Relaxed structures from a DFT study of these cases:
- an O vacancy with added F near the interface of orthorhombic Hf0.5Zr0.5O2(100) on amorphous SiO2
- an O vacancy near the interface of orthorhombic Hf0.5Zr0.5O2(100) on amorphous SiO2

They can include metastable forms and reference structures, such as a clean host or a free molecule. Learned potentials proposed many of the starting structures, and made any amorphous part.

A periodic cell (FHf25O174Si37Zr25, charge -1), relaxed in r2SCAN:
262
Lattice="11.3069 0 0 0.0483 11.343 0 0 0 25.8547" pbc="T T T"
O 9.703 8.004 0.013
O 2.886 6.007 0.14
O 11.196 10.25 0.063
O 6.738 1.066 0.153
O 4.959 7.65 0.221
O 7.279 8.861 0.203
O 9.315 1.886 0.278
O 0.357 6.798 0.308
O 4.882 4.125 0.376
O 2.448 10.925 0.367
Zr 2.408 1.835 0.948
Zr 9.116 4.143 0.927
Hf 1.102 4.989 0.943
Hf 3.563 9.321 1.079
Zr 11.296 8.599 1.248
Hf 5.907 2.785 1.347
Zr 4.65 5.84 1.292
Zr 6.838 10.689 1.279
Hf 8.229 7.416 1.375
Hf 10.455 0.602 1.453
O 4.249 1.605 1.755
O 10.91 3.738 1.821
O 6.606 6.198 1.83
O 8.789 10.759 1.751
O 1.885 8.444 1.875
O 0.933 1.09 2.448
O 1.998 3.415 2.399
O 7.681 3.351 2.401
O 5.312 10.099 2.405
O 3.182 5.6 2.634
O 8.908 5.626 2.562
O 9.877 7.937 2.571
O 6.482 1.047 2.738
O 4.196 7.922 2.665
O 11.004 10.24 2.724
O 0.711 6.159 2.917
O 7.45 8.716 2.871
O 5.277 4.055 2.979
O 3.015 10.713 3.001
O 9.792 1.679 3.08
Zr 4.601 0.515 3.615
Zr 0.228 2.866 3.62
Zr 7.086 5.142 3.631
Zr 2.471 7.346 3.648
Zr 9.182 9.696 3.785
Hf 7.951 1.887 4.016
Hf 3.378 4.05 3.958
Hf 10.34 6.306 4.009
Hf 5.662 8.607 3.984
Hf 1.26 10.897 3.977
O 3.397 1.942 4.367
O 10.3 4.268 4.508
O 5.845 6.525 4.459
O 1.28 8.81 4.48
O 8.171 11.248 4.511
O 0.509 1.289 5.012
O 9.686 8.09 5.049
O 5.117 10.351 5.027
O 7.322 3.614 5.052
O 2.788 5.817 5.123
O 1.635 3.575 5.212
O 8.46 5.92 5.228
O 6.197 1.381 5.327
O 3.989 8.084 5.282
O 10.728 10.396 5.285
O 7.314 9.03 5.43
O 4.489 4.074 5.664
O 0.236 6.515 5.706
O 2.477 11.068 5.713
O 9.2 2.083 5.76
Zr 2.336 1.807 6.266
Zr 9.069 4.144 6.32
Zr 4.615 6.178 6.271
Zr 0.139 8.664 6.263
Zr 6.892 10.993 6.272
Hf 8.247 7.572 6.544
Hf 10.385 0.67 6.597
Hf 3.671 9.667 6.628
Hf 5.865 2.992 6.729
Hf 1.385 5.134 6.678
F 6.188 7.458 6.912
O 6.193 5.118 7.025
O 4.153 1.684 7.133
O 1.935 8.551 7.131
O 10.92 4.03 7.185
O 8.729 10.889 7.169
O 0.851 1.161 7.583
O 9.968 7.979 7.638
O 5.457 10.219 7.599
O 3.202 5.62 7.735
O 7.786 3.353 7.834
O 8.639 5.821 7.839
O 11.099 10.246 7.826
O 6.578 1.147 7.974
O 1.997 3.393 7.952
O 4.161 8.086 8.001
O 7.631 8.693 8.342
O 0.757 6.254 8.357
O 3.095 10.855 8.38
O 9.825 1.693 8.473
O 5.216 3.567 8.653
Zr 4.774 0.704 8.944
Zr 2.494 7.43 8.928
Zr 9.289 9.805 8.885
Zr 0.18 2.881 8.958
Zr 6.905 5.109 8.954
Hf 1.261 10.852 9.149
Hf 10.188 6.431 9.175
Hf 5.753 8.716 9.21
Hf 7.963 1.918 9.377
Hf 3.402 3.996 9.419
O 5.706 6.583 9.594
O 1.233 8.798 9.669
O 10.29 4.365 9.807
O 8.331 11.275 10.021
O 0.677 1.224 10.122
O 3.503 1.929 10.052
O 9.627 8.178 10.234
O 5.23 10.475 10.173
O 2.74 5.833 10.303
O 8.432 5.984 10.424
O 10.756 10.409 10.39
O 7.31 3.697 10.481
O 3.935 8.212 10.627
O 6.212 1.452 10.662
O 1.605 3.562 10.662
O 11.314 6.556 11.011
O 7.009 8.928 10.955
O 4.671 4.311 11.111
O 9.195 2.221 11.174
O 2.281 10.818 11.172
Zr 9.066 4.3 11.516
Zr 4.476 6.413 11.474
Zr 0.144 8.684 11.453
Zr 2.181 1.53 11.566
Hf 9.98 0.414 11.694
Zr 6.744 10.94 11.675
Hf 8.253 7.574 11.831
Hf 1.249 5.3 11.871
Hf 5.925 3.039 12.142
O 6.41 6.401 12.155
O 1.82 8.2 12.322
Hf 3.357 9.471 12.337
O 10.889 4.016 12.527
O 0.259 1.491 12.64
O 8.464 11.097 12.624
O 3.028 5.821 12.874
O 9.907 8.193 12.896
O 3.473 1 13.03
O 8.798 5.822 13.021
O 10.992 10.342 12.974
O 5.161 10.385 13.086
O 6.098 1.259 13.171
O 4.635 7.736 13.243
O 1.909 3.276 13.296
O 7.473 3.809 13.269
Si 0.291 2.89 13.424
O 4.556 3.418 13.624
Si 6.137 7.251 13.587
O 7.319 8.301 13.55
Si 4.805 0.494 13.806
O 0.81 5.856 13.808
Si 10.346 9.286 14.033
Si 7.836 5.159 14.167
O 2.712 9.845 14.212
Si 3.175 3.502 14.411
Si 2.288 6.121 14.359
O 6.512 6.03 14.631
O 11.053 2.715 14.888
O 0.302 8.722 14.858
O 9.207 9.608 15.141
O 2.895 4.877 15.211
Si 1.875 8.921 15.216
O 2.529 7.433 15.251
O 4.773 0.645 15.44
O 2.867 2.34 15.507
O 8.714 4.98 15.513
O 0.374 0.295 15.973
Si 11.084 1.773 16.197
Si 4.11 1.809 16.386
O 9.526 7.357 16.476
O 9.53 1.578 16.6
O 5.07 3.128 16.559
Si 9.217 8.949 16.633
Si 9.425 5.768 16.746
O 1.782 9.551 16.733
O 10.823 5.015 17.077
Si 0.544 10.505 17.154
O 0.566 2.63 17.321
O 7.512 3.059 17.343
O 7.788 9.148 17.428
O 10.443 9.7 17.406
Si 6.049 3.561 17.769
O 3.682 1.379 17.899
Si 8.72 2.153 17.867
Si 11.102 3.802 18.131
O 8.646 5.558 18.133
O 6.103 5.139 18.163
O 0.779 0.021 18.503
O 8.116 0.906 18.682
O 9.755 3.078 18.717
Si 7.083 8.906 18.896
Si 7.343 5.796 19.018
O 5.577 2.726 19.071
O 5.47 9.058 19.18
O 7.314 7.37 19.297
Si 4.26 1.835 19.363
O 0.681 4.312 19.355
O 1.292 6.891 19.677
O 7.8 9.936 19.916
Si 8.453 0.041 19.999
O 0.582 9.367 20.021
Si 0.319 10.944 19.98
O 4.714 0.522 20.161
O 10.072 11.215 20.161
O 3.3 2.656 20.397
O 7.479 5.051 20.438
Si 1.172 5.433 20.377
O 3.1 8.719 20.406
Si 1.562 8.231 20.553
Si 4.705 8.784 20.608
O 2.642 5.099 20.925
O 1.015 0.417 21.137
O 5.085 4.362 21.208
O 7.952 0.877 21.261
O 5.213 7.429 21.338
Si 3.574 3.904 21.435
Si 4.692 0.145 21.741
Si 6.586 4.609 21.709
O 0.188 5.535 21.662
O 5.081 9.921 21.706
O 1.068 7.96 22.075
O 7.213 3.244 22.276
O 3.264 0.389 22.391
Si 7.233 1.648 22.448
Si 1.693 0.637 22.575
O 5.742 1.042 22.58
O 6.51 5.765 22.842
Si 0.46 6.643 22.826
Si 5.473 7.016 22.891
O 3.375 3.668 23.027
O 1.397 2.127 23.136
O 4.093 6.67 23.636
O 10.409 6.807 23.675
O 6.166 8.226 23.733
O 1.209 10.912 23.679
O 8.105 1.383 23.787
O 1.625 6.23 23.843
Si 2.502 2.847 24.129
Si 2.839 6.958 24.661
O 3.302 1.725 24.95
O 2.687 8.488 25.146
Si 5.878 8.686 25.243
Si 7.937 1.901 25.288
Si 10.206 6.467 25.267
Si 1.129 11.088 25.273
O 1.864 3.586 25.473
O 10.697 4.818 25.499
O 7.442 3.408 25.616
O 5.202 10.109 25.628
O 0.578 1.217 25.776
O 8.648 5.917 25.785

A periodic cell (FHf25O174Si37Zr25, charge -1), relaxed in r2SCAN:
262
Lattice="11.3069 0 0 0.0483 11.343 0 0 0 25.8547" pbc="T T T"
O 9.666 8.005 0.017
O 6.693 1.089 0.118
O 2.868 6.015 0.13
O 11.156 10.26 0.06
O 4.931 7.641 0.205
O 9.28 1.866 0.289
O 0.335 6.811 0.312
O 7.236 8.854 0.271
O 4.837 4.101 0.376
O 2.414 10.922 0.361
Zr 9.114 4.133 0.93
Hf 1.089 5.001 0.945
Zr 2.39 1.835 0.962
Hf 3.524 9.31 1.028
Hf 5.877 2.773 1.341
Zr 4.624 5.827 1.281
Zr 11.24 8.618 1.258
Zr 6.803 10.738 1.256
Hf 8.204 7.393 1.392
Hf 10.415 0.578 1.48
O 4.232 1.563 1.762
O 10.924 3.73 1.819
O 6.589 6.15 1.789
O 8.729 10.729 1.761
O 1.838 8.47 1.865
O 7.661 3.342 2.394
O 2.019 3.392 2.441
O 5.304 10.066 2.38
O 0.921 1.071 2.455
O 3.167 5.573 2.629
O 8.897 5.598 2.551
O 4.127 7.904 2.604
O 9.84 7.933 2.578
O 6.463 1.042 2.733
O 10.967 10.242 2.741
O 0.69 6.147 2.89
O 5.267 4 2.976
O 7.407 8.552 3.031
O 3.004 10.711 3.029
O 9.788 1.701 3.076
Zr 4.593 0.486 3.63
Zr 0.259 2.845 3.61
Zr 7.053 5.113 3.616
Zr 2.388 7.327 3.626
Hf 5.54 8.525 3.908
Zr 9.118 9.609 3.906
Hf 7.954 1.889 4.004
Hf 3.436 4.074 4.009
Hf 10.319 6.271 3.998
Hf 1.228 10.859 3.976
O 5.681 6.431 4.327
O 3.496 1.981 4.433
O 10.323 4.238 4.514
O 1.202 8.794 4.474
O 8.184 11.299 4.496
O 0.512 1.258 5.017
O 5.191 10.28 5.018
O 7.293 3.597 5.07
O 2.784 5.788 5.109
O 9.743 7.96 5.051
O 1.678 3.541 5.229
O 8.426 5.866 5.179
O 3.769 8.104 5.168
O 6.174 1.341 5.331
O 10.686 10.361 5.342
O 7.813 9.227 5.584
O 4.662 4.228 5.722
O 0.27 6.477 5.689
O 2.54 11.077 5.686
O 9.196 2.078 5.767
F 5.972 8.049 6.082
Zr 2.333 1.787 6.273
Zr 9.113 4.124 6.307
Zr 4.598 6.356 6.25
Zr 0.093 8.606 6.283
Zr 6.943 10.975 6.277
Hf 10.373 0.662 6.618
Hf 8.089 7.456 6.569
Hf 3.7 9.669 6.601
Hf 5.876 2.919 6.679
Hf 1.406 5.12 6.658
O 6.449 5.985 7.088
O 1.947 8.59 7.137
O 4.152 1.744 7.177
O 10.97 3.992 7.171
O 8.699 11.024 7.312
O 0.848 1.133 7.588
O 9.874 7.988 7.642
O 5.454 10.267 7.643
O 7.67 3.435 7.749
O 3.18 5.67 7.7
O 8.816 5.722 7.835
O 4.261 8.006 7.895
O 11.051 10.226 7.853
O 6.537 1.203 8.004
O 2.023 3.396 7.953
O 0.764 6.296 8.331
O 7.504 8.567 8.304
O 3.091 10.828 8.363
O 9.81 1.802 8.467
O 5.253 3.908 8.471
Zr 6.957 5.224 8.922
Zr 2.51 7.449 8.882
Zr 9.243 9.768 8.884
Zr 4.763 0.664 8.955
Zr 0.198 2.915 8.96
Hf 1.243 10.844 9.136
Hf 10.223 6.458 9.177
Hf 5.705 8.738 9.287
Hf 7.96 1.947 9.359
Hf 3.441 4.056 9.36
O 5.705 6.633 9.678
O 1.225 8.791 9.663
O 10.335 4.397 9.835
O 3.551 1.986 10.008
O 8.321 11.305 10.033
O 0.679 1.234 10.102
O 9.621 8.187 10.245
O 2.742 5.848 10.271
O 5.173 10.491 10.263
O 7.323 3.717 10.437
O 8.43 6.008 10.406
O 10.733 10.414 10.375
O 3.907 8.235 10.572
O 6.213 1.478 10.663
O 1.62 3.572 10.651
O 7.04 8.976 10.939
O 0.028 6.585 11.023
O 4.679 4.325 11.077
O 2.28 10.849 11.133
O 9.19 2.241 11.173
Zr 2.196 1.571 11.521
Zr 9.066 4.312 11.502
Zr 4.476 6.431 11.456
Zr 0.159 8.704 11.455
Hf 9.985 0.433 11.681
Zr 6.764 10.988 11.698
Hf 8.259 7.592 11.834
Hf 1.249 5.299 11.859
Hf 5.926 3.066 12.121
O 6.412 6.415 12.163
O 1.846 8.26 12.319
Hf 3.375 9.534 12.317
O 10.886 4.028 12.529
O 0.279 1.507 12.612
O 8.478 11.139 12.645
O 3.022 5.84 12.852
O 9.909 8.217 12.895
O 3.482 1.004 12.99
O 8.802 5.844 13.01
O 10.996 10.367 12.965
O 5.186 10.408 13.112
O 6.1 1.294 13.171
O 4.636 7.773 13.205
O 1.91 3.298 13.283
O 7.465 3.841 13.253
Si 0.296 2.896 13.412
O 7.314 8.333 13.536
O 4.55 3.44 13.602
Si 6.132 7.281 13.577
Si 4.806 0.524 13.802
O 0.809 5.884 13.792
Si 10.351 9.313 14.028
Si 7.831 5.188 14.155
O 2.724 9.891 14.196
Si 2.288 6.151 14.338
Si 3.174 3.532 14.397
O 6.514 6.068 14.631
O 0.315 8.752 14.844
O 11.055 2.71 14.874
O 9.215 9.625 15.141
O 2.899 4.909 15.192
O 2.545 7.466 15.219
Si 1.89 8.955 15.193
O 4.761 0.68 15.434
O 2.86 2.372 15.494
O 8.708 4.997 15.5
O 0.369 0.303 15.973
Si 11.078 1.781 16.191
Si 4.097 1.839 16.383
O 9.53 7.367 16.468
O 9.523 1.593 16.591
O 5.058 3.155 16.56
Si 9.226 8.96 16.631
Si 9.42 5.778 16.736
O 1.799 9.571 16.717
O 10.816 5.021 17.068
Si 0.555 10.512 17.151
O 0.558 2.639 17.316
O 7.502 3.07 17.341
O 7.797 9.159 17.427
O 10.458 9.702 17.405
Si 6.04 3.574 17.772
O 3.663 1.407 17.893
Si 8.712 2.164 17.861
Si 11.096 3.812 18.125
O 8.639 5.568 18.122
O 6.096 5.152 18.165
O 0.797 0.022 18.503
O 8.108 0.917 18.675
O 9.747 3.089 18.711
Si 7.087 8.916 18.893
Si 7.34 5.807 19.015
O 5.567 2.734 19.07
O 5.473 9.066 19.179
O 0.674 4.324 19.348
O 7.318 7.381 19.295
Si 4.245 1.848 19.361
O 1.291 6.899 19.681
O 7.804 9.946 19.913
Si 8.454 0.052 19.991
O 0.586 9.379 20.033
Si 0.325 10.955 19.979
O 10.075 11.232 20.139
O 4.683 0.526 20.154
O 3.292 2.668 20.404
O 7.474 5.061 20.433
Si 1.159 5.441 20.378
O 3.103 8.717 20.414
Si 1.563 8.237 20.561
Si 4.71 8.791 20.609
O 2.621 5.102 20.945
O 1.008 0.435 21.14
O 5.074 4.38 21.207
O 7.954 0.883 21.256
O 5.229 7.442 21.342
Si 3.566 3.913 21.446
Si 4.676 0.153 21.737
Si 6.579 4.617 21.703
O 0.162 5.548 21.654
O 5.082 9.932 21.703
O 1.063 7.962 22.081
O 7.206 3.25 22.262
O 3.251 0.382 22.4
Si 7.226 1.655 22.437
Si 1.681 0.648 22.581
O 5.731 1.056 22.561
O 6.51 5.766 22.843
Si 0.443 6.646 22.825
Si 5.479 7.021 22.894
O 3.381 3.669 23.04
O 1.396 2.14 23.141
O 4.087 6.678 23.62
O 10.398 6.813 23.68
O 1.177 10.931 23.684
O 8.093 1.393 23.779
O 1.615 6.218 23.832
O 6.184 8.216 23.75
Si 2.501 2.852 24.143
Si 2.828 6.952 24.641
O 3.289 1.721 24.963
O 2.668 8.485 25.12
Si 7.917 1.916 25.277
Si 10.191 6.472 25.273
Si 5.868 8.68 25.254
Si 1.089 11.105 25.278
O 1.859 3.589 25.485
O 10.69 4.821 25.502
O 7.435 3.422 25.612
O 5.181 10.106 25.598
O 0.549 1.228 25.798
O 8.64 5.912 25.794

A periodic cell (FHf25O174Si37Zr25, charge -1), relaxed in r2SCAN:
262
Lattice="11.3069 0 0 0.0483 11.343 0 0 0 25.8547" pbc="T T T"
O 11.187 10.242 0.034
O 6.728 1.056 0.149
O 2.889 5.997 0.112
O 4.97 7.63 0.189
O 7.282 8.845 0.203
O 9.308 1.871 0.257
O 0.367 6.785 0.278
O 2.444 10.903 0.347
O 4.882 4.109 0.365
Zr 9.129 4.112 0.922
Zr 2.403 1.818 0.951
Hf 1.112 4.987 0.964
Hf 3.564 9.287 1.026
Zr 11.286 8.586 1.208
Hf 5.899 2.771 1.339
Zr 4.642 5.828 1.277
Zr 6.832 10.676 1.268
Hf 10.455 0.598 1.43
Hf 8.22 7.394 1.366
O 8.787 10.749 1.721
O 4.239 1.601 1.767
O 10.928 3.675 1.804
O 6.604 6.179 1.818
O 1.875 8.437 1.836
O 0.93 1.064 2.437
O 7.68 3.318 2.401
O 2.011 3.377 2.441
O 5.291 10.08 2.375
O 8.904 5.596 2.545
O 9.875 7.921 2.546
O 3.155 5.558 2.598
O 4.177 7.882 2.606
O 6.468 1.016 2.731
O 11.005 10.228 2.68
O 0.681 6.131 2.876
O 7.447 8.708 2.89
O 5.279 4.053 2.962
O 3.002 10.706 2.998
O 9.781 1.63 3.085
Zr 4.585 0.486 3.616
Zr 0.247 2.832 3.628
Zr 7.087 5.113 3.611
Zr 2.43 7.339 3.602
Zr 9.229 9.689 3.734
Hf 5.626 8.614 3.942
Hf 7.941 1.827 4.004
Hf 3.401 4.031 3.971
Hf 10.312 6.302 3.999
Hf 1.251 10.86 3.966
O 3.471 1.949 4.428
O 5.854 6.564 4.418
O 1.177 8.774 4.425
O 10.336 4.245 4.484
O 8.106 11.147 4.5
O 0.51 1.25 5.003
O 7.304 3.582 5.037
O 9.582 8.076 5.04
O 5.073 10.32 5.027
O 2.764 5.763 5.057
O 8.483 5.85 5.181
O 3.842 8.071 5.173
O 6.187 1.323 5.327
O 1.69 3.516 5.251
O 10.682 10.389 5.258
O 4.697 4.23 5.636
O 7.086 8.879 5.562
O 9.165 2.058 5.734
O 0.205 6.51 5.675
O 2.487 11.023 5.693
Zr 4.612 6.265 6.143
Zr 0.043 8.643 6.242
Zr 2.347 1.72 6.319
Zr 9.107 4.126 6.3
Zr 6.832 10.91 6.28
Hf 10.341 0.666 6.587
Hf 1.397 5.14 6.627
Hf 8.088 7.445 6.583
Hf 5.909 2.933 6.657
Hf 3.627 9.616 6.718
O 6.5 6.01 7.007
O 1.883 8.497 7.05
O 4.183 1.869 7.136
O 10.96 3.993 7.118
F 5.213 8.006 7.144
O 8.655 10.893 7.173
O 0.759 1.235 7.562
O 9.861 8.006 7.627
O 7.657 3.476 7.735
O 3.178 5.854 7.663
O 5.378 10.377 7.661
O 8.796 5.735 7.846
O 11.023 10.274 7.804
O 6.537 1.246 7.979
O 2.034 3.496 7.973
O 2.974 11.185 8.23
O 0.664 6.236 8.292
O 7.49 8.602 8.325
O 9.765 1.811 8.42
O 5.231 4.007 8.422
O 3.698 8.751 8.67
Zr 4.741 0.744 8.927
Zr 0.182 2.979 8.921
Zr 6.9 5.295 8.915
Zr 2.285 7.428 8.939
Zr 9.18 9.798 8.886
Hf 1.193 10.931 9.108
Hf 10.157 6.512 9.188
Hf 7.941 1.998 9.343
Hf 3.458 4.154 9.413
Hf 5.632 8.768 9.361
O 1.081 8.868 9.612
O 5.615 6.691 9.668
O 10.319 4.442 9.816
O 3.565 2.086 10.03
O 8.26 11.339 9.98
O 0.681 1.33 10.071
O 5.163 10.614 10.249
O 2.773 5.952 10.331
O 9.585 8.244 10.254
O 7.312 3.781 10.407
O 8.398 6.064 10.406
O 10.683 10.508 10.36
O 1.619 3.652 10.646
O 6.218 1.562 10.661
O 0.053 6.659 10.98
O 7.036 9.031 10.989
O 9.179 2.275 11.126
O 4.699 4.361 11.095
O 4.242 8.384 11.119
O 2.216 10.923 11.051
Zr 0.108 8.79 11.447
Zr 2.186 1.639 11.487
Zr 9.056 4.342 11.468
Hf 9.947 0.485 11.688
Zr 4.491 6.491 11.668
Zr 6.722 11.031 11.682
Hf 1.198 5.344 11.87
Hf 8.21 7.622 11.881
Hf 5.952 3.102 12.112
O 6.457 6.364 12.242
O 1.815 8.393 12.283
Hf 3.298 9.74 12.358
O 10.882 4.03 12.505
O 0.268 1.523 12.585
O 8.439 11.193 12.634
O 2.923 5.871 12.871
O 9.897 8.248 12.894
O 3.431 0.822 12.957
O 8.881 5.822 12.992
O 10.956 10.411 12.968
O 6.036 1.307 13.145
O 7.585 3.772 13.234
O 5.219 10.365 13.152
O 1.914 3.275 13.266
Si 0.291 2.904 13.395
O 4.523 3.416 13.575
O 4.682 7.411 13.641
O 7.345 8.223 13.647
Si 4.795 0.486 13.809
O 0.752 5.872 13.825
Si 6.225 7.102 13.766
Si 10.331 9.344 14.032
Si 8.024 5.079 14.17
O 2.737 9.865 14.297
Si 3.162 3.525 14.392
Si 2.233 6.146 14.383
O 6.728 5.886 14.747
O 11.069 2.713 14.86
O 0.29 8.799 14.856
O 9.187 9.65 15.136
O 2.873 4.89 15.195
O 2.43 7.431 15.315
Si 1.859 8.946 15.261
O 4.755 0.67 15.435
O 2.858 2.352 15.477
O 8.971 4.891 15.467
O 0.356 0.304 15.973
Si 11.088 1.793 16.181
Si 4.09 1.83 16.378
O 9.538 7.365 16.432
O 5.059 3.14 16.55
O 9.533 1.623 16.581
Si 9.198 8.952 16.609
Si 9.505 5.776 16.728
O 1.743 9.564 16.783
O 10.913 5.104 17.174
Si 0.5 10.523 17.166
O 0.579 2.659 17.291
O 7.507 3.061 17.351
O 7.761 9.124 17.392
O 10.401 9.714 17.41
Si 6.04 3.561 17.764
O 3.647 1.409 17.889
Si 8.741 2.182 17.864
O 8.619 5.556 18.046
Si 11.15 3.819 18.146
O 6.084 5.137 18.16
O 0.702 0.066 18.506
O 8.182 0.918 18.684
O 9.778 3.118 18.702
Si 7.074 8.892 18.867
Si 7.349 5.791 18.978
O 5.567 2.716 19.059
O 5.463 9.036 19.159
O 7.329 7.362 19.28
Si 4.241 1.84 19.355
O 0.751 4.26 19.383
O 1.315 6.872 19.673
O 7.787 9.935 19.872
Si 8.46 0.026 19.995
O 0.626 9.373 19.98
Si 0.311 10.941 19.989
O 4.679 0.51 20.135
O 10.063 11.156 20.235
O 3.305 2.662 20.412
O 7.503 5.036 20.395
Si 1.206 5.416 20.383
O 3.112 8.702 20.429
Si 1.57 8.221 20.541
Si 4.718 8.775 20.6
O 2.67 5.111 20.962
O 1.021 0.427 21.129
O 7.926 0.853 21.248
O 5.11 4.352 21.207
O 5.239 7.423 21.324
Si 3.599 3.904 21.453
O 0.194 5.521 21.646
Si 4.688 0.141 21.718
Si 6.62 4.604 21.678
O 5.111 9.923 21.682
O 1.034 7.961 22.053
O 7.25 3.241 22.249
O 3.265 0.355 22.389
Si 7.225 1.646 22.428
O 5.72 1.071 22.545
Si 1.7 0.636 22.567
O 6.553 5.762 22.812
Si 0.456 6.632 22.806
Si 5.502 7.001 22.871
O 3.408 3.659 23.046
O 1.423 2.126 23.138
O 4.122 6.645 23.614
O 10.408 6.772 23.663
O 6.192 8.212 23.715
O 1.201 10.909 23.662
O 8.081 1.369 23.775
O 1.641 6.223 23.803
Si 2.526 2.838 24.142
Si 2.857 6.935 24.624
O 3.314 1.707 24.96
O 2.706 8.469 25.104
Si 5.893 8.671 25.221
Si 7.924 1.89 25.275
Si 10.208 6.44 25.257
Si 1.125 11.081 25.255
O 1.882 3.571 25.491
O 10.706 4.798 25.511
O 7.439 3.397 25.614
O 5.214 10.093 25.601
O 0.58 1.208 25.763
O 8.652 5.891 25.782
O 9.696 7.979 25.848
